Relaxed structures: Cmcm V2B3(111) on P-3m1 SnSe2(0001)

3 cells of V2B3(111) on 10 of SnSe2(0001), with [11-2] along [5-4-10]; the film is strained by +4.6% and +3.9% in the plane and −1.2% along its normal. The learned potential PET-MAD placed the film on the substrate, for up to three pairs of terminations. DFT then relaxed up to 6 Å on each side of the interface, with the rest of the substrate held and the rest of the film rigid, and the same atoms of each slab alone.

The interface (90 B, 80 Se, 40 Sn and 60 V atoms), relaxed in r2SCAN+rVV10:
270
Lattice="-1.9172 9.9623 0 -11.5035 -6.6416 0 0 0 48" pbc="T T F"
Se -9.579 -5.529 7.084
Se -11.496 -2.209 7.084
Se -7.662 -2.209 7.084
Se -3.827 -2.209 7.084
Se -9.579 1.112 7.084
Se -5.744 1.112 7.084
Se -1.91 1.112 7.084
Se -7.662 4.433 7.084
Se -3.827 4.433 7.084
Se -1.91 7.754 7.084
Sn -9.578 -3.318 8.652
Sn -11.496 0.003 8.652
Sn -7.661 0.003 8.652
Sn -3.827 0.003 8.652
Sn -13.413 3.324 8.652
Sn -9.578 3.324 8.652
Sn -5.744 3.324 8.652
Sn -1.909 3.324 8.652
Sn -7.661 6.645 8.652
Sn -3.827 6.645 8.652
Se -11.499 -4.425 10.226
Se -7.664 -4.425 10.226
Se -9.581 -1.104 10.226
Se -5.747 -1.104 10.226
Se -1.912 -1.104 10.226
Se -11.499 2.217 10.226
Se -7.664 2.217 10.226
Se -3.83 2.217 10.226
Se -5.747 5.537 10.226
Se -1.912 5.537 10.226
Se -9.586 -5.535 13.259
Se -11.504 -2.214 13.259
Se -7.669 -2.214 13.259
Se -3.835 -2.214 13.259
Se -9.586 1.107 13.259
Se -5.752 1.107 13.259
Se -1.917 1.107 13.259
Se -7.669 4.428 13.259
Se -3.834 4.428 13.259
Se -1.917 7.749 13.259
Sn -9.586 -3.321 14.834
Sn -5.752 -3.321 14.834
Sn -11.504 0 14.834
Sn -7.669 0 14.834
Sn -3.834 0 14.834
Sn 0 0 14.834
Sn -9.586 3.321 14.834
Sn -5.752 3.321 14.834
Sn -1.917 3.321 14.834
Sn -3.834 6.642 14.834
Se -11.504 -4.428 16.41
Se -7.669 -4.428 16.41
Se -9.586 -1.107 16.41
Se -5.752 -1.107 16.41
Se -1.917 -1.107 16.41
Se -11.504 2.214 16.41
Se -7.669 2.214 16.41
Se -3.834 2.214 16.41
Se -5.752 5.535 16.41
Se -1.917 5.535 16.41
Se -9.586 -5.535 19.479
Se -11.504 -2.214 19.479
Se -7.669 -2.214 19.479
Se -3.835 -2.214 19.479
Se -9.586 1.107 19.479
Se -5.752 1.107 19.479
Se -1.917 1.107 19.479
Se -7.669 4.428 19.479
Se -3.834 4.428 19.479
Se -1.917 7.749 19.479
Sn -9.586 -3.321 21.055
Sn -5.752 -3.321 21.055
Sn -11.504 0 21.055
Sn -7.669 0 21.055
Sn -3.834 0 21.055
Sn 0 0 21.055
Sn -9.586 3.321 21.055
Sn -5.752 3.321 21.055
Sn -1.917 3.321 21.055
Sn -3.834 6.642 21.055
Se -11.504 -4.428 22.63
Se -7.669 -4.428 22.63
Se -9.586 -1.107 22.63
Se -5.752 -1.107 22.63
Se -1.917 -1.107 22.63
Se -11.504 2.214 22.63
Se -7.669 2.214 22.63
Se -3.834 2.214 22.63
Se -5.752 5.535 22.63
Se -1.917 5.535 22.63
Se -11.476 -2.228 25.341
Se -7.7 -2.293 25.391
Se -3.874 -2.198 25.495
Se -1.917 1.099 25.485
Se -1.891 7.837 25.471
Se -5.722 1.248 25.803
Se -9.492 1.298 25.763
Se -3.79 4.439 25.824
Se -11.429 4.41 25.869
Se -7.596 4.479 26.031
Sn -11.488 -0.03 26.918
Sn -9.614 -3.154 27.096
Sn -7.65 -0.136 27.131
Sn -3.767 -0.028 27.117
Sn -1.696 3.253 27.059
Sn -3.817 6.833 27.079
Sn -5.815 -3.049 27.188
Sn -0.102 -0.009 27.175
Sn -5.582 3.372 27.514
Sn -9.534 3.44 27.566
Se -7.564 2.145 28.935
Se -5.621 5.374 29.344
Se -1.814 5.594 29.459
Se -11.457 2.12 29.632
Se -3.962 2.483 29.628
Se -9.565 5.499 29.834
Se -9.694 -0.993 30.051
Se -2.322 -0.619 30.368
Se -5.675 -1.19 30.599
Se -11.573 -4.645 30.728
B -9.998 2.034 30.997
B -6.291 4.23 30.96
B -5.376 2.686 31.129
V -3.892 4.626 31.135
V -11.684 0.088 31.23
B -9.134 0.543 31.191
B -2.516 6.46 31.152
V -7.742 2.385 31.252
B -1.579 4.877 31.346
B -10.438 4.998 31.652
B -2.819 9.361 31.742
B -4.776 -2.747 31.768
V -12.002 3.068 31.926
B -9.644 3.424 31.936
V -8.124 5.227 31.943
B -5.866 5.688 31.938
B -2.006 7.871 31.944
V -4.345 7.467 32.001
B -7.879 0.344 32.342
B -4.037 2.481 32.348
B -11.714 -1.932 32.36
V -5.594 0.8 32.446
V -9.445 -1.412 32.494
V -1.76 2.994 32.453
B -8.228 -3.504 32.629
V -2.824 0.387 32.643
B -0.562 0.904 32.603
V -10.395 -3.953 32.667
V -6.712 -1.808 32.667
B -4.371 -1.32 32.704
B -12.188 1.103 33.11
B -8.355 3.313 33.141
B -4.543 5.5 33.115
V -9.817 1.444 33.228
V -5.98 3.651 33.212
B -11.297 -0.445 33.304
B -7.454 1.77 33.322
B -3.648 3.969 33.283
V -2.189 5.852 33.261
B -10.709 -5.876 33.809
B -6.887 -3.698 33.828
B -3.021 -1.473 33.856
V -10.272 4.389 33.942
B -11.749 2.53 34.041
V -6.448 6.628 33.956
V -2.6 8.819 33.958
B -7.916 4.735 34.064
B -4.088 6.936 34.076
B -6.107 1.594 34.445
B -2.285 3.799 34.441
V -11.52 -2.345 34.522
B -9.954 -0.611 34.452
V -7.682 -0.118 34.524
V -3.859 2.101 34.522
V -8.743 -2.72 34.694
V -4.928 -0.507 34.664
V -1.062 1.723 34.656
B -10.305 -4.435 34.783
B -6.489 -2.229 34.782
B -2.639 0.007 34.768
B -10.437 2.401 35.198
B -6.599 4.607 35.205
B -2.765 6.825 35.208
V -11.916 0.525 35.299
V -8.069 2.744 35.306
V -4.249 4.953 35.302
B -9.561 0.872 35.388
B -5.721 3.081 35.384
B -1.89 5.286 35.391
B -8.961 -4.61 35.926
B -5.135 -2.392 35.927
B -1.294 -0.178 35.923
V -12.35 3.489 36.027
V -8.516 5.703 36.027
V -4.681 7.916 36.027
B -9.995 3.825 36.123
B -6.16 6.039 36.123
B -2.326 8.253 36.123
B -12.04 -1.519 36.516
B -8.206 0.695 36.516
B -4.371 2.909 36.516
V -9.773 -1.036 36.592
V -5.938 1.178 36.592
V -2.104 3.391 36.592
V -10.841 -3.613 36.76
B -8.566 -3.127 36.843
V -7.006 -1.399 36.76
B -4.731 -0.913 36.843
V -3.172 0.815 36.76
B -0.897 1.301 36.843
B -12.528 1.486 37.288
B -8.694 3.7 37.288
B -4.859 5.914 37.288
V -10.169 1.83 37.375
V -6.335 4.044 37.375
V -2.5 6.258 37.375
B -11.654 -0.049 37.469
B -7.819 2.165 37.469
B -3.985 4.379 37.469
B -11.054 -5.518 37.992
B -7.219 -3.304 37.992
B -3.385 -1.09 37.992
V -10.617 4.79 38.075
V -6.783 7.004 38.075
V -2.948 9.217 38.075
B -12.083 2.909 38.23
B -8.249 5.123 38.23
B -4.414 7.337 38.23
V -11.849 -1.982 38.641
B -10.299 -0.199 38.593
V -8.015 0.232 38.641
B -6.464 2.015 38.593
V -4.18 2.446 38.641
B -2.63 4.229 38.593
V -9.106 -2.296 38.802
V -5.271 -0.083 38.802
V -1.437 2.131 38.802
B -10.642 -4.047 38.913
B -6.808 -1.833 38.913
B -2.973 0.381 38.913
V -12.296 0.891 39.419
V -8.461 3.104 39.419
V -4.627 5.318 39.419
B -10.808 2.788 39.519
B -6.974 5.002 39.519
B -3.139 7.216 39.519
B -9.912 1.248 39.686
B -6.077 3.462 39.686
B -2.243 5.676 39.686
V -10.853 -6.036 40.068
V -7.018 -3.822 40.068
V -3.184 -1.608 40.068
B -10.321 4.27 40.232
B -6.486 6.484 40.232
B -2.652 8.698 40.232
B -9.296 -4.226 40.251
B -5.461 -2.012 40.251
B -1.627 0.202 40.251
V -10.082 -0.752 40.634
V -6.247 1.462 40.634
V -2.413 3.676 40.634
B -12.307 -1.267 40.656
B -8.473 0.947 40.656
B -4.638 3.16 40.656
V -11.214 -3.212 40.792
V -7.379 -0.998 40.792
V -3.545 1.215 40.792
B -8.94 -2.644 40.947
B -5.105 -0.43 40.947
B -1.271 1.784 40.947

The strained slab of Cmcm V2B3(111) alone (90 B and 60 V atoms), relaxed in r2SCAN+rVV10:
150
Lattice="-1.9172 9.9623 0 -11.5035 -6.6416 0 0 0 23.04" pbc="T T F"
B -10.099 1.944 6.596
B -6.264 4.158 6.596
B -2.43 6.372 6.596
V -11.563 0.174 6.812
B -9.274 0.516 6.784
V -7.728 2.388 6.812
B -5.439 2.73 6.784
V -3.894 4.602 6.812
B -1.605 4.944 6.784
B -9.652 3.478 7.232
B -5.818 5.692 7.232
B -1.983 7.906 7.232
B -10.54 4.931 7.317
B -6.706 7.144 7.317
B -2.871 9.358 7.317
V -11.933 3.022 7.465
V -8.099 5.235 7.465
V -4.264 7.449 7.465
B -11.663 -1.963 7.701
B -7.828 0.251 7.701
B -3.994 2.465 7.701
B -8.204 -3.515 8.028
V -9.451 -1.377 7.97
B -4.37 -1.301 8.028
V -5.616 0.837 7.97
B -0.535 0.913 8.028
V -1.782 3.05 7.97
V -10.45 -4.023 8.13
V -6.616 -1.809 8.13
V -2.781 0.405 8.13
B -12.204 1.086 8.619
B -8.369 3.3 8.619
B -4.535 5.514 8.619
B -11.311 -0.465 8.817
V -9.837 1.427 8.777
B -7.476 1.749 8.817
V -6.003 3.641 8.777
B -3.642 3.963 8.817
V -2.168 5.854 8.777
B -10.719 -5.898 9.304
B -6.885 -3.684 9.304
B -3.05 -1.47 9.304
V -10.256 4.394 9.47
V -6.422 6.608 9.47
V -2.587 8.822 9.47
B -11.75 2.522 9.55
B -7.915 4.736 9.55
B -4.081 6.949 9.55
B -9.953 -0.619 9.948
B -6.119 1.595 9.948
B -2.284 3.809 9.948
V -11.516 -2.35 10.001
V -7.681 -0.136 10.001
V -3.847 2.077 10.001
V -8.746 -2.715 10.153
V -4.912 -0.501 10.153
V -1.077 1.713 10.153
B -10.309 -4.44 10.255
B -6.474 -2.226 10.255
B -2.64 -0.012 10.255
B -10.44 2.392 10.708
B -6.606 4.606 10.708
B -2.771 6.819 10.708
V -11.916 0.523 10.792
V -8.082 2.737 10.792
V -4.247 4.951 10.792
B -9.561 0.858 10.894
B -5.727 3.071 10.894
B -1.892 5.285 10.894
B -8.968 -4.611 11.416
B -5.134 -2.397 11.416
B -1.299 -0.183 11.416
V -12.352 3.483 11.519
V -8.517 5.697 11.519
V -4.683 7.91 11.519
B -9.996 3.819 11.616
B -6.162 6.033 11.616
B -2.327 8.247 11.616
B -12.041 -1.525 12.009
B -8.207 0.689 12.009
B -4.372 2.903 12.009
V -9.774 -1.042 12.085
V -5.939 1.171 12.085
V -2.105 3.385 12.085
V -10.842 -3.619 12.252
B -8.567 -3.133 12.336
V -7.007 -1.405 12.252
B -4.732 -0.919 12.336
V -3.173 0.808 12.252
B -0.898 1.295 12.336
B -12.529 1.48 12.78
B -8.695 3.694 12.78
B -4.86 5.908 12.78
V -10.17 1.824 12.868
V -6.336 4.038 12.868
V -2.501 6.252 12.868
B -11.655 -0.055 12.962
B -7.821 2.159 12.962
B -3.986 4.373 12.962
B -11.055 -5.524 13.485
B -7.22 -3.31 13.485
B -3.386 -1.096 13.485
V -10.618 4.784 13.568
V -6.784 6.998 13.568
V -2.949 9.211 13.568
B -12.085 2.903 13.722
B -8.25 5.117 13.722
B -4.415 7.331 13.722
V -11.85 -1.988 14.134
B -10.3 -0.205 14.086
V -8.016 0.226 14.134
B -6.466 2.009 14.086
V -4.181 2.44 14.134
B -2.631 4.223 14.086
V -9.107 -2.303 14.295
V -5.273 -0.089 14.295
V -1.438 2.125 14.295
B -10.644 -4.053 14.405
B -6.809 -1.839 14.405
B -2.975 0.374 14.405
V -12.297 0.884 14.912
V -8.463 3.098 14.912
V -4.628 5.312 14.912
B -10.809 2.782 15.011
B -6.975 4.996 15.011
B -3.14 7.21 15.011
B -9.913 1.242 15.178
B -6.078 3.456 15.178
B -2.244 5.67 15.178
V -10.854 -6.042 15.561
V -7.019 -3.828 15.561
V -3.185 -1.614 15.561
B -9.297 -4.232 15.744
B -5.462 -2.018 15.744
B -1.628 0.195 15.744
B -10.322 4.264 15.725
B -6.487 6.478 15.725
B -2.653 8.692 15.725
B -12.309 -1.273 16.148
V -10.083 -0.758 16.127
B -8.474 0.941 16.148
V -6.248 1.456 16.127
B -4.64 3.154 16.148
V -2.414 3.67 16.127
V -11.215 -3.218 16.285
V -7.381 -1.005 16.285
V -3.546 1.209 16.285
B -8.941 -2.65 16.439
B -5.106 -0.436 16.439
B -1.272 1.777 16.439
